Relaxed structures from a DFT study of interstitial O at the coincidence interface of Pnma NiSi(010) with Ta-terminated WC-type TaN(0001)

They can include metastable forms and reference structures, such as a clean host or a free molecule. Learned potentials proposed many of the starting structures, and made any amorphous part.

A periodic cell (48 Ni, 1 O and 48 Si atoms), relaxed in r2SCAN:
97
Lattice="10.2221 0 0 0 10.034 0 0 0 11.1379" pbc="T T T"
Si 1.036 0.816 0.413
Si 6.123 0.803 0.401
Si 1.03 4.163 0.415
Si 6.139 4.164 0.4
Si 1.036 7.51 0.414
Si 6.124 7.524 0.402
Ni 2.631 2.494 0.99
Ni 7.736 2.46 0.954
Ni 2.631 5.832 0.99
Ni 7.737 5.867 0.955
Ni 2.626 9.18 0.993
Ni 7.74 9.18 0.996
Ni 0.078 2.479 1.662
Ni 5.176 2.487 1.656
Ni 0.078 5.846 1.663
Ni 5.176 5.84 1.656
Ni 0.082 9.18 1.677
Ni 5.181 9.18 1.681
Si 8.722 4.163 2.143
Si 3.581 0.822 2.253
Si 8.696 0.814 2.254
Si 3.58 4.163 2.255
Si 3.581 7.505 2.252
Si 8.697 7.513 2.255
Si 6.861 2.466 3.14
Si 6.863 5.861 3.141
Si 1.747 2.489 3.186
Si 1.747 5.837 3.186
Si 1.786 9.18 3.176
Si 6.879 9.181 3.191
Ni 0.171 0.772 3.757
Ni 5.264 0.799 3.767
Ni 0.158 4.163 3.769
Ni 5.266 4.165 3.774
Ni 5.264 7.529 3.767
Ni 0.171 7.555 3.757
Ni 7.893 4.162 4.18
Ni 7.823 0.84 4.447
Ni 7.822 7.487 4.447
Ni 2.71 0.818 4.452
Ni 2.711 4.163 4.452
Ni 2.711 7.509 4.451
Si 4.296 2.439 5.027
Si 9.449 2.431 5.011
Si 4.296 5.889 5.028
Si 9.447 5.896 5.009
Si 4.305 9.18 5.049
Si 9.406 9.18 5.05
Si 1.014 4.164 5.947
Si 1.03 0.82 5.969
Si 6.143 0.81 5.969
Si 5.735 4.164 6.03
O 7.38 4.163 6.049
Si 1.031 7.507 5.967
Si 6.142 7.517 5.969
Ni 2.614 2.497 6.565
Ni 2.613 5.828 6.565
Ni 2.617 9.181 6.553
Ni 7.737 9.181 6.561
Ni 7.815 2.304 6.695
Ni 7.814 6.026 6.696
Ni 0.074 2.514 7.228
Ni 0.073 5.814 7.227
Ni 0.093 9.179 7.244
Ni 5.174 9.181 7.239
Ni 5.137 2.416 7.279
Ni 5.138 5.91 7.279
Si 3.547 0.8 7.84
Si 3.547 7.527 7.839
Si 8.72 0.741 7.893
Si 3.563 4.163 7.856
Si 8.715 4.165 7.875
Si 8.72 7.586 7.894
Si 1.75 2.493 8.762
Si 6.849 2.451 8.798
Si 1.75 5.833 8.761
Si 6.849 5.875 8.798
Si 1.766 9.18 8.764
Si 6.849 9.18 8.767
Ni 5.278 4.163 9.326
Ni 0.176 0.807 9.359
Ni 5.241 0.797 9.354
Ni 0.165 4.164 9.366
Ni 0.176 7.52 9.36
Ni 5.241 7.531 9.355
Ni 2.705 0.821 10.032
Ni 2.712 4.163 10.036
Ni 7.814 4.163 10.023
Ni 2.705 7.505 10.032
Ni 7.823 0.791 10.054
Ni 7.823 7.535 10.054
Si 4.31 2.493 10.601
Si 9.428 2.479 10.603
Si 4.31 5.833 10.601
Si 9.428 5.847 10.604
Si 4.298 9.181 10.629
Si 9.438 9.18 10.642

A periodic cell (48 Ni, 1 O and 48 Si atoms), relaxed in r2SCAN:
97
Lattice="10.2221 0 0 0 10.034 0 0 0 11.1379" pbc="T T T"
Si 0.908 0.425 0.155
Si 5.996 0.843 0.418
O 0.09 1.848 0.358
Si 6 4.177 0.418
Si 0.907 7.482 0.4
Si 5.998 7.534 0.433
Si 0.948 4.277 0.473
Ni 7.576 2.509 1.016
Ni 2.57 2.596 1.048
Ni 2.532 5.884 1.013
Ni 7.58 5.871 1.004
Ni 2.528 9.204 1.025
Ni 7.608 9.223 1.016
Ni 5.07 2.513 1.69
Ni 5.053 5.853 1.692
Ni 10.152 5.874 1.719
Ni 10.152 9.1 1.688
Ni 5.052 9.213 1.696
Ni 10.118 2.779 1.945
Si 8.572 0.849 2.325
Si 3.434 0.874 2.279
Si 3.463 4.206 2.307
Si 8.49 4.24 2.316
Si 3.466 7.537 2.293
Si 8.528 7.527 2.286
Si 1.644 2.522 3.248
Si 6.737 2.501 3.214
Si 1.641 5.86 3.21
Si 6.72 5.855 3.213
Si 1.596 9.194 3.214
Si 6.728 9.213 3.217
Ni 0.029 0.835 3.804
Ni 5.12 0.85 3.795
Ni 5.134 4.177 3.807
Ni 0.009 7.491 3.788
Ni 5.139 7.521 3.795
Ni 0.002 4.256 3.858
Ni 2.571 0.82 4.488
Ni 7.686 0.833 4.499
Ni 2.575 4.193 4.499
Ni 7.672 4.186 4.493
Ni 2.587 7.523 4.47
Ni 7.671 7.521 4.474
Si 9.292 2.519 5.046
Si 4.189 9.196 5.042
Si 9.288 9.174 5.038
Si 4.163 2.506 5.066
Si 4.181 5.851 5.069
Si 9.27 5.871 5.102
Si 0.886 0.804 5.999
Si 5.997 0.831 5.99
Si 0.883 4.186 6.017
Si 5.989 4.167 5.997
Si 0.898 7.485 5.958
Si 5.991 7.503 5.99
Ni 2.506 9.164 6.54
Ni 2.482 2.502 6.581
Ni 7.608 2.514 6.574
Ni 2.5 5.837 6.582
Ni 7.585 5.836 6.584
Ni 7.589 9.161 6.552
Ni 10.153 9.113 7.195
Ni 5.048 9.182 7.242
Ni 5.041 2.498 7.256
Ni 10.159 2.483 7.254
Ni 5.044 5.83 7.265
Ni 10.162 5.857 7.281
Si 3.459 0.814 7.798
Si 8.519 0.797 7.776
Si 8.575 4.179 7.842
Si 3.466 7.503 7.83
Si 8.54 7.504 7.843
Si 3.436 4.161 7.854
Si 1.648 9.123 8.686
Si 6.716 9.163 8.746
Si 1.612 2.472 8.779
Si 6.718 2.503 8.761
Si 1.635 5.838 8.777
Si 6.728 5.829 8.772
Ni 0.02 0.662 9.15
Ni 5.132 0.823 9.35
Ni 0.015 7.483 9.346
Ni 0.017 4.18 9.391
Ni 5.13 4.164 9.357
Ni 5.132 7.504 9.361
Ni 2.627 0.771 9.973
Ni 7.658 0.8 10.011
Ni 2.561 4.158 10.049
Ni 2.592 7.524 10.037
Ni 7.666 7.503 10.039
Ni 7.697 4.178 10.052
Si 9.179 2.423 10.37
Si 4.173 2.497 10.623
Si 4.189 5.835 10.626
Si 9.224 9.137 10.572
Si 4.214 9.181 10.633
Si 9.277 5.843 10.652

A periodic cell (48 Ni, 1 O and 48 Si atoms), relaxed in r2SCAN:
97
Lattice="10.2221 0 0 0 10.034 0 0 0 11.1379" pbc="T T T"
Si 6.035 7.527 0.049
Si 6.089 0.82 0.07
Si 1.032 0.928 0.073
O 0.127 2.508 0.111
Si 1.033 4.09 0.077
Si 6.09 4.2 0.069
Si 0.967 7.527 0.089
Ni 7.669 5.924 0.626
Ni 7.669 9.129 0.626
Ni 2.74 2.509 0.668
Ni 7.584 2.509 0.686
Ni 2.582 5.862 0.659
Ni 2.582 9.194 0.659
Ni 5.159 2.511 1.342
Ni 0.049 5.78 1.312
Ni 5.11 5.856 1.336
Ni 5.109 9.198 1.337
Ni 0.05 9.273 1.312
Si 3.539 0.842 1.944
Si 3.538 4.18 1.943
Si 3.519 7.527 1.92
Si 8.684 7.527 1.918
Si 8.554 0.681 1.963
Si 8.553 4.337 1.962
Ni 9.744 2.509 2.093
Si 1.655 2.509 2.772
Si 6.842 2.51 2.879
Si 1.724 5.846 2.858
Si 6.779 5.875 2.85
Si 1.724 9.208 2.859
Si 6.779 9.178 2.851
Ni 0.112 7.529 3.428
Ni 5.188 7.526 3.439
Ni 0.093 0.678 3.522
Ni 5.209 0.844 3.454
Ni 5.209 4.176 3.454
Ni 0.093 4.342 3.522
Ni 7.745 0.788 4.148
Ni 2.641 0.876 4.124
Ni 2.641 4.144 4.123
Ni 7.745 4.232 4.148
Ni 2.661 7.527 4.115
Ni 7.737 7.527 4.12
Si 9.364 2.509 4.581
Si 4.251 2.51 4.72
Si 4.239 5.839 4.705
Si 4.239 9.215 4.705
Si 9.351 5.926 4.762
Si 9.35 9.129 4.762
Si 0.995 7.527 5.639
Si 6.046 7.527 5.63
Si 0.95 0.816 5.651
Si 6.072 0.831 5.652
Si 0.951 4.204 5.65
Si 6.071 4.189 5.652
Ni 2.549 2.51 6.222
Ni 7.707 2.511 6.197
Ni 2.574 5.843 6.228
Ni 7.651 5.886 6.229
Ni 2.574 9.211 6.227
Ni 7.651 9.166 6.228
Ni 0.002 2.51 6.864
Ni 5.129 2.51 6.901
Ni 0.02 5.893 6.919
Ni 5.108 5.859 6.907
Ni 0.019 9.159 6.919
Ni 5.108 9.195 6.907
Si 8.631 0.811 7.442
Si 8.632 4.208 7.443
Si 3.523 0.849 7.486
Si 3.522 4.171 7.486
Si 3.511 7.527 7.491
Si 8.628 7.527 7.52
Si 1.666 2.511 8.401
Si 6.809 2.509 8.406
Si 1.712 5.861 8.424
Si 6.793 5.885 8.407
Si 1.711 9.192 8.424
Si 6.792 9.168 8.406
Ni 0.086 0.78 8.941
Ni 0.086 4.241 8.943
Ni 5.218 0.837 8.993
Ni 5.218 4.183 8.993
Ni 0.103 7.526 9.025
Ni 5.186 7.526 9.009
Ni 7.762 0.774 9.674
Ni 2.65 0.859 9.675
Ni 2.649 4.161 9.676
Ni 7.763 4.244 9.674
Ni 2.65 7.527 9.7
Ni 7.759 7.528 9.698
Si 9.153 2.509 9.974
Si 4.315 2.511 10.252
Si 4.248 5.836 10.27
Si 9.397 5.845 10.295
Si 4.248 9.217 10.269
Si 9.398 9.21 10.294

A periodic cell (48 Ni, 1 O and 48 Si atoms), relaxed in r2SCAN:
97
Lattice="10.2221 0 0 0 10.034 0 0 0 11.1379" pbc="T T T"
Si 0.982 0.836 0.549
Si 6.092 7.518 0.55
Si 6.084 0.797 0.575
Si 0.982 4.166 0.55
Si 6.085 4.208 0.576
Si 0.975 7.519 0.567
Ni 2.59 2.501 1.147
Ni 7.701 2.504 1.124
Ni 7.704 5.876 1.133
Ni 7.704 9.161 1.132
Ni 2.573 5.844 1.153
Ni 2.573 9.194 1.152
Ni 0.026 2.5 1.81
Ni 5.14 2.502 1.796
Ni 0.038 5.834 1.819
Ni 5.125 5.868 1.833
Ni 0.038 9.204 1.819
Ni 5.125 9.171 1.832
Si 3.541 0.83 2.417
Si 8.655 0.807 2.388
Si 3.54 4.174 2.416
Si 8.657 4.196 2.389
Si 3.522 7.52 2.422
Si 8.678 7.519 2.404
Si 6.874 2.503 3.228
Si 1.713 2.501 3.328
Si 1.696 5.832 3.35
Si 6.828 5.898 3.302
Si 6.828 9.139 3.301
Si 1.697 9.205 3.348
Ni 5.222 0.792 3.908
Ni 0.106 0.885 3.931
Ni 0.108 4.117 3.932
Ni 5.221 4.213 3.908
Ni 0.124 7.519 3.93
Ni 5.213 7.519 3.933
Ni 7.822 0.697 4.556
Ni 2.666 0.833 4.609
Ni 2.667 4.17 4.608
Ni 7.821 4.306 4.556
Ni 2.662 7.52 4.61
Ni 7.807 7.518 4.617
Si 4.221 2.502 5.186
Si 9.416 5.836 5.191
Si 4.249 5.857 5.202
Si 4.25 9.182 5.203
Si 9.415 9.201 5.191
Si 9.206 2.502 5.293
Ni 6.468 2.502 5.353
Si 0.983 0.823 6.109
Si 0.985 4.181 6.108
Si 0.985 7.518 6.125
Si 6.152 7.519 6.122
Si 6.068 0.595 6.183
Si 6.067 4.41 6.181
Ni 2.58 2.501 6.718
Ni 7.753 5.795 6.748
Ni 2.569 5.852 6.712
Ni 2.568 9.186 6.712
Ni 7.753 9.244 6.749
Ni 0.161 2.503 7.351
Ni 5.014 2.503 7.427
Ni 0.044 5.865 7.392
Ni 5.116 5.96 7.447
Ni 5.116 9.078 7.448
Ni 0.044 9.171 7.392
Si 8.687 0.952 7.93
O 7.767 2.502 7.885
Si 8.685 4.053 7.931
Si 3.54 0.809 7.978
Si 3.54 4.194 7.977
Si 3.473 7.52 8.018
Si 8.659 7.518 7.987
Si 1.74 2.501 8.926
Si 1.706 5.828 8.917
Si 6.862 5.846 8.903
Si 1.705 9.21 8.917
Si 6.863 9.191 8.905
Si 6.611 2.502 9.171
Ni 0.089 0.844 9.486
Ni 5.221 0.757 9.5
Ni 0.09 4.162 9.487
Ni 5.22 4.247 9.501
Ni 0.119 7.519 9.5
Ni 5.213 7.518 9.513
Ni 2.67 0.832 10.186
Ni 7.768 0.782 10.23
Ni 2.669 4.173 10.186
Ni 7.768 4.222 10.229
Ni 2.645 7.52 10.189
Ni 7.787 7.518 10.181
Si 4.257 2.501 10.747
Si 9.371 2.502 10.755
Si 4.25 5.873 10.79
Si 9.39 5.851 10.762
Si 4.251 9.166 10.789
Si 9.39 9.187 10.761

A periodic cell (48 Ni, 1 O and 48 Si atoms), relaxed in r2SCAN:
97
Lattice="10.2221 0 0 0 10.034 0 0 0 11.1379" pbc="T T T"
Si 6.009 4.186 0.439
Si 0.885 0.82 0.473
Si 6.006 0.824 0.47
Si 0.912 4.175 0.459
Si 0.881 7.51 0.451
Si 6.008 7.506 0.46
Ni 2.513 2.508 1.019
Ni 7.597 2.533 1.02
Ni 7.612 5.833 1.042
Ni 7.594 9.162 1.039
Ni 2.503 5.863 1.05
Ni 2.496 9.22 1.137
Ni 5.066 2.525 1.711
Ni 10.165 2.514 1.701
Ni 5.064 5.838 1.728
Ni 10.161 5.826 1.728
Ni 5.057 9.174 1.735
Ni 10.124 9.162 1.712
Si 8.473 0.843 2.231
Si 3.523 0.88 2.32
Si 3.471 4.184 2.303
Si 8.562 4.166 2.321
Si 3.498 7.5 2.33
Si 8.536 7.5 2.313
Si 6.732 2.526 3.233
Si 1.649 2.571 3.178
Si 1.626 5.803 3.236
Si 6.751 5.822 3.233
Si 1.546 8.877 3.201
Si 6.736 9.162 3.256
Ni 10.012 0.928 3.735
Ni 0.021 4.158 3.843
Ni 5.162 4.206 3.826
Ni 10.181 7.428 3.839
Ni 5.158 7.49 3.847
Ni 5.214 0.822 3.851
O 1.38 0.059 4.345
Ni 7.649 0.839 4.506
Ni 2.898 1.165 4.541
Ni 2.592 4.161 4.525
Ni 7.709 4.165 4.524
Ni 2.623 7.41 4.543
Ni 7.668 7.465 4.525
Si 9.181 9.158 5.046
Si 9.292 2.494 5.133
Si 4.213 5.816 5.139
Si 9.292 5.805 5.144
Si 4.193 9.178 5.111
Si 4.327 2.614 5.182
Si 1.016 0.782 5.987
Si 0.91 7.503 6.023
Si 6.005 7.511 6.048
Si 6.021 0.816 6.067
Si 0.901 4.16 6.056
Si 6.057 4.186 6.066
Ni 7.631 2.498 6.645
Ni 2.513 5.822 6.637
Ni 7.618 5.838 6.64
Ni 7.604 9.172 6.639
Ni 2.51 2.516 6.651
Ni 2.554 9.115 6.693
Ni 10.199 9.214 7.231
Ni 5.087 2.503 7.34
Ni 10.18 2.454 7.295
Ni 5.073 5.84 7.324
Ni 10.173 5.846 7.315
Ni 5.063 9.174 7.323
Si 3.463 0.82 7.892
Si 8.566 0.809 7.896
Si 3.464 4.169 7.913
Si 8.592 4.163 7.898
Si 3.47 7.474 7.932
Si 8.578 7.521 7.887
Si 1.635 2.493 8.824
Si 6.76 2.495 8.845
Si 1.633 5.838 8.824
Si 6.754 5.843 8.83
Si 1.625 9.181 8.828
Si 6.745 9.181 8.832
Ni 0.035 0.818 9.4
Ni 5.139 0.811 9.413
Ni 0.038 4.172 9.409
Ni 5.151 4.174 9.405
Ni 0.031 7.513 9.391
Ni 5.147 7.517 9.421
Ni 2.581 0.818 10.106
Ni 7.697 0.816 10.096
Ni 2.586 4.174 10.086
Ni 7.708 4.178 10.087
Ni 2.581 7.516 10.115
Ni 7.698 7.509 10.088
Si 4.191 2.498 10.655
Si 9.299 2.501 10.661
Si 4.183 5.842 10.673
Si 9.302 5.84 10.671
Si 4.17 9.186 10.697
Si 9.29 9.176 10.659

A periodic cell (48 Ni, 1 O and 48 Si atoms), relaxed in r2SCAN:
97
Lattice="10.2221 0 0 0 10.034 0 0 0 11.1379" pbc="T T T"
Ni 2.465 2.531 0.511
Ni 7.547 2.533 0.507
Ni 7.511 5.803 0.545
Ni 2.448 5.9 0.495
Ni 2.447 9.2 0.494
Ni 7.511 9.295 0.546
Si 5.921 0.88 1.105
Si 5.921 4.186 1.106
Si 5.936 7.549 1.122
Si 0.869 7.551 1.147
Si 0.871 0.936 1.159
Si 0.871 4.129 1.158
Si 4.139 2.532 2.031
Si 9.223 2.533 2.033
Si 4.124 5.879 2.029
Si 4.124 9.219 2.028
Si 9.223 5.84 2.065
Si 9.223 9.259 2.066
Ni 2.549 0.872 2.626
Ni 7.616 0.882 2.622
Ni 2.549 4.193 2.625
Ni 7.616 4.184 2.621
Ni 2.541 7.55 2.635
Ni 7.65 7.549 2.593
Ni 5.078 0.858 3.298
Ni 10.196 0.886 3.32
Ni 5.079 4.207 3.298
Ni 10.196 4.178 3.319
Ni 5.085 7.55 3.303
Ni 10.188 7.549 3.294
Si 1.589 2.532 3.908
Si 6.673 2.533 3.895
Si 1.58 5.865 3.87
Si 6.683 5.879 3.868
Si 1.58 9.233 3.871
Si 6.683 9.219 3.868
Si 3.409 0.862 4.818
Si 8.497 0.875 4.807
Si 3.409 4.202 4.817
Si 8.497 4.19 4.806
Si 3.405 7.55 4.821
Si 8.512 7.55 4.805
Ni 5 2.533 5.397
Ni 10.113 2.533 5.4
Ni 10.11 5.846 5.358
Ni 5.005 5.879 5.394
Ni 5.005 9.219 5.395
Ni 10.11 9.254 5.359
Ni 2.455 2.533 6.082
Ni 7.555 2.532 6.085
Ni 2.452 5.864 6.067
Ni 7.549 5.873 6.06
Ni 2.452 9.232 6.068
Ni 7.549 9.226 6.061
Si 0.875 7.549 6.546
Si 0.848 0.865 6.659
Si 5.954 0.858 6.657
Si 0.847 4.2 6.659
Si 5.955 4.208 6.657
Si 5.952 7.55 6.659
Si 9.234 5.852 7.544
Si 9.236 9.247 7.544
Si 4.159 2.532 7.58
Si 9.253 2.533 7.596
Si 4.12 5.875 7.591
Si 4.12 9.223 7.591
Ni 2.544 0.908 8.162
Ni 7.637 0.882 8.171
Ni 2.544 4.158 8.162
Ni 7.638 4.184 8.172
Ni 2.533 7.549 8.174
Ni 7.638 7.552 8.176
Ni 0.046 7.549 8.581
Ni 10.195 0.838 8.852
Ni 5.085 0.862 8.856
Ni 5.084 4.204 8.857
Ni 10.196 4.227 8.852
Ni 5.084 7.549 8.856
Si 1.6 5.818 9.415
Si 6.669 5.824 9.43
Si 1.598 9.281 9.414
Si 6.669 9.277 9.431
Si 1.557 2.532 9.454
Si 6.678 2.532 9.455
Si 3.404 0.86 10.372
Si 8.516 0.869 10.374
Si 3.404 4.205 10.373
Si 8.517 4.197 10.374
Si 3.388 7.55 10.351
Si 8.105 7.55 10.431
O 9.748 7.55 10.446
Ni 4.99 2.533 10.957
Ni 10.111 2.532 10.965
Ni 4.987 5.883 10.969
Ni 4.987 9.215 10.969
Ni 10.188 5.696 11.1
Ni 10.187 9.407 11.101

A periodic cell (48 Ni, 1 O and 48 Si atoms), relaxed in r2SCAN:
97
Lattice="10.2221 0 0 0 10.034 0 0 0 11.1379" pbc="T T T"
Si 6.077 0.795 0.483
Si 0.983 4.149 0.506
Si 6.093 4.139 0.503
Si 0.984 7.477 0.506
Si 6.093 7.485 0.505
Si 0.574 0.796 0.566
O 2.217 0.796 0.583
Ni 7.676 2.461 1.101
Ni 2.578 5.812 1.098
Ni 7.679 5.813 1.089
Ni 7.676 9.163 1.101
Ni 2.655 2.656 1.232
Ni 2.656 8.972 1.231
Ni 5.136 2.446 1.764
Ni 10.2 2.542 1.816
Ni 0.014 5.813 1.776
Ni 5.154 5.811 1.78
Ni 10.2 9.082 1.815
Ni 5.136 9.18 1.764
Si 3.557 0.797 2.413
Si 8.625 0.795 2.393
Si 3.56 4.217 2.43
Si 8.61 4.159 2.375
Si 3.56 7.408 2.428
Si 8.609 7.466 2.376
Si 1.69 2.506 3.334
Si 6.812 2.465 3.298
Si 1.689 5.812 3.303
Si 6.829 5.812 3.3
Si 1.69 9.118 3.334
Si 6.813 9.159 3.299
Ni 0.118 0.795 3.862
Ni 5.228 0.796 3.903
Ni 0.082 4.162 3.892
Ni 5.239 4.152 3.896
Ni 0.082 7.463 3.891
Ni 5.238 7.472 3.896
Ni 2.655 0.795 4.56
Ni 7.774 0.795 4.573
Ni 7.768 4.137 4.568
Ni 2.663 4.166 4.591
Ni 2.663 7.458 4.59
Ni 7.768 7.487 4.568
Si 4.269 2.479 5.141
Si 9.372 2.465 5.138
Si 4.269 9.145 5.14
Si 9.372 9.159 5.138
Si 4.279 5.812 5.179
Si 9.361 5.812 5.166
Si 0.979 0.796 6.075
Si 6.093 0.795 6.09
Si 6.099 4.142 6.088
Si 0.964 4.155 6.077
Si 0.964 7.47 6.076
Si 6.098 7.482 6.087
Ni 2.577 2.499 6.629
Ni 2.577 9.126 6.628
Ni 7.694 2.465 6.665
Ni 2.58 5.812 6.67
Ni 7.689 5.812 6.667
Ni 7.694 9.16 6.664
Ni 0.017 2.472 7.331
Ni 5.141 2.478 7.338
Ni 5.141 9.145 7.337
Ni 0.017 9.153 7.331
Ni 0.022 5.812 7.355
Ni 5.144 5.812 7.352
Si 3.563 0.795 7.817
Si 8.642 0.795 7.929
Si 3.537 4.145 7.929
Si 8.643 4.138 7.927
Si 3.536 7.479 7.928
Si 8.644 7.488 7.927
Si 1.703 2.493 8.814
Si 1.702 9.132 8.814
Si 6.81 2.469 8.861
Si 1.719 5.813 8.866
Si 6.848 5.812 8.85
Si 6.81 9.155 8.861
Ni 0.105 0.797 9.448
Ni 5.221 0.795 9.443
Ni 0.104 4.161 9.441
Ni 5.234 4.187 9.431
Ni 5.233 7.438 9.432
Ni 0.105 7.465 9.441
Ni 2.734 0.794 9.854
Ni 7.773 0.795 10.127
Ni 2.662 4.119 10.122
Ni 7.774 4.141 10.126
Ni 2.663 7.506 10.122
Ni 7.773 7.484 10.126
Si 4.287 2.528 10.683
Si 9.358 2.522 10.701
Si 4.247 5.812 10.724
Si 9.367 5.812 10.724
Si 4.29 9.097 10.685
Si 9.359 9.105 10.701

A periodic cell (48 Ni, 1 O and 48 Si atoms), relaxed in r2SCAN:
97
Lattice="10.2221 0 0 0 10.034 0 0 0 11.1379" pbc="T T T"
Si 1.734 0.861 0.403
Si 6.828 0.874 0.422
Si 1.717 4.206 0.4
Si 6.851 4.226 0.367
Si 6.831 7.528 0.43
Si 1.708 7.551 0.426
Ni 3.322 2.546 0.97
Ni 8.448 2.54 0.976
Ni 3.31 5.878 0.998
Ni 8.449 5.877 0.994
Ni 3.327 9.21 0.98
Ni 8.434 9.223 0.969
Ni 5.895 2.611 1.609
Ni 0.764 2.532 1.661
Ni 5.888 5.845 1.68
Ni 0.759 5.877 1.673
Ni 0.778 9.238 1.673
Ni 5.869 9.223 1.664
Si 4.254 0.877 2.222
Si 9.383 0.855 2.254
Si 4.257 4.214 2.257
Si 9.401 4.21 2.254
Si 4.301 7.549 2.255
Si 9.391 7.569 2.251
Si 7.548 9.239 3.144
Si 2.434 2.56 3.163
Si 7.631 2.597 3.15
Si 2.431 5.892 3.174
Si 7.59 5.881 3.181
Si 2.464 9.26 3.19
Ni 6.002 1.138 3.523
Ni 5.968 4.227 3.748
Ni 0.828 0.867 3.779
Ni 0.845 4.209 3.776
Ni 5.968 7.459 3.78
Ni 0.845 7.568 3.772
Ni 3.328 0.948 4.421
Ni 3.37 7.555 4.444
Ni 8.545 0.866 4.451
Ni 3.365 4.24 4.455
Ni 8.54 4.227 4.464
Ni 8.512 7.577 4.453
Si 10.12 2.532 5.049
Si 4.949 2.632 4.996
Si 10.122 5.89 5.037
O 5.813 0.205 5.11
Si 4.992 5.838 5.067
Si 10.123 9.234 5.05
Si 4.989 8.82 5.31
Si 1.726 0.85 5.983
Si 1.708 4.19 5.981
Si 6.841 4.198 5.954
Si 1.682 7.537 5.973
Si 6.894 7.492 6.032
Si 6.942 0.779 6.24
Ni 3.336 2.514 6.557
Ni 8.423 2.536 6.553
Ni 3.306 5.88 6.569
Ni 8.453 5.859 6.567
Ni 3.271 9.158 6.633
Ni 8.462 9.189 6.596
Ni 0.768 2.517 7.249
Ni 5.88 2.534 7.216
Ni 0.765 5.859 7.245
Ni 5.882 5.838 7.26
Ni 0.766 9.215 7.256
Ni 5.877 9.049 7.456
Si 4.285 0.825 7.826
Si 9.4 0.859 7.846
Si 4.263 4.194 7.83
Si 9.392 4.185 7.835
Si 4.25 7.477 7.921
Si 9.405 7.519 7.859
Si 2.462 2.516 8.752
Si 7.546 2.535 8.764
Si 2.431 5.858 8.776
Si 7.58 5.859 8.763
Si 2.438 9.201 8.808
Si 7.6 9.185 8.83
Ni 0.854 4.184 9.342
Ni 5.959 4.212 9.325
Ni 5.961 0.84 9.352
Ni 0.857 0.854 9.35
Ni 0.85 7.537 9.365
Ni 5.966 7.468 9.412
Ni 3.415 0.855 10.025
Ni 8.511 0.868 10.032
Ni 3.397 4.191 10.025
Ni 8.535 4.192 10.023
Ni 3.392 7.519 10.066
Ni 8.531 7.516 10.054
Si 5.014 2.541 10.59
Si 10.13 2.522 10.61
Si 4.999 5.839 10.648
Si 10.129 5.858 10.616
Si 5.012 9.193 10.607
Si 10.124 9.22 10.616

A periodic cell (48 Ni and 48 Si atoms), relaxed in r2SCAN:
96
Lattice="10.2221 0 0 0 10.034 0 0 0 11.1379" pbc="T T T"
Si 1.724 0.852 0.411
Si 6.834 0.852 0.411
Si 1.724 4.197 0.411
Si 6.835 4.197 0.411
Si 1.724 7.542 0.411
Si 6.835 7.542 0.411
Ni 3.326 2.525 0.999
Ni 8.437 2.525 0.999
Ni 3.326 5.87 0.999
Ni 8.437 5.87 0.999
Ni 3.326 9.214 0.999
Ni 8.437 9.214 0.999
Ni 0.771 2.524 1.68
Ni 5.882 2.524 1.68
Ni 0.771 5.869 1.68
Ni 5.882 5.869 1.68
Ni 0.771 9.213 1.68
Ni 5.882 9.213 1.68
Si 4.279 0.853 2.268
Si 9.39 0.853 2.268
Si 4.279 4.197 2.268
Si 9.39 4.197 2.268
Si 4.279 7.542 2.268
Si 9.39 7.542 2.268
Si 2.452 2.524 3.196
Si 7.563 2.525 3.196
Si 2.452 5.869 3.196
Si 7.563 5.869 3.196
Si 2.452 9.214 3.196
Si 7.563 9.214 3.196
Ni 0.849 0.853 3.784
Ni 5.96 0.853 3.784
Ni 0.849 4.197 3.784
Ni 5.96 4.197 3.784
Ni 0.849 7.542 3.784
Ni 5.96 7.542 3.784
Ni 3.405 0.852 4.464
Ni 8.516 0.852 4.464
Ni 3.405 4.197 4.464
Ni 8.516 4.197 4.464
Ni 3.405 7.542 4.464
Ni 8.516 7.541 4.464
Si 5.007 2.525 5.053
Si 10.118 2.525 5.052
Si 5.007 5.87 5.053
Si 10.118 5.87 5.052
Si 5.007 9.214 5.052
Si 10.118 9.214 5.052
Si 1.724 0.852 5.98
Si 6.835 0.852 5.98
Si 1.724 4.197 5.98
Si 6.835 4.197 5.98
Si 1.723 7.542 5.98
Si 6.835 7.542 5.98
Ni 3.326 2.525 6.568
Ni 8.437 2.525 6.568
Ni 3.326 5.87 6.568
Ni 8.437 5.87 6.568
Ni 3.326 9.214 6.568
Ni 8.437 9.214 6.568
Ni 0.771 2.524 7.249
Ni 5.882 2.524 7.249
Ni 0.771 5.869 7.249
Ni 5.882 5.869 7.249
Ni 0.771 9.214 7.249
Ni 5.882 9.214 7.249
Si 4.279 0.853 7.837
Si 9.39 0.853 7.837
Si 4.279 4.197 7.837
Si 9.39 4.197 7.837
Si 4.279 7.542 7.837
Si 9.39 7.542 7.837
Si 2.452 2.524 8.765
Si 7.563 2.525 8.765
Si 2.452 5.869 8.765
Si 7.563 5.869 8.765
Si 2.452 9.214 8.765
Si 7.563 9.214 8.765
Ni 0.849 0.853 9.353
Ni 5.96 0.853 9.352
Ni 0.849 4.197 9.352
Ni 5.96 4.198 9.352
Ni 0.849 7.542 9.353
Ni 5.96 7.542 9.353
Ni 3.405 0.852 10.033
Ni 8.516 0.852 10.033
Ni 3.405 4.197 10.033
Ni 8.516 4.197 10.033
Ni 3.405 7.541 10.033
Ni 8.516 7.541 10.033
Si 5.007 2.525 10.621
Si 10.118 2.525 10.621
Si 5.007 5.869 10.621
Si 10.118 5.869 10.621
Si 5.007 9.214 10.621
Si 10.118 9.214 10.621
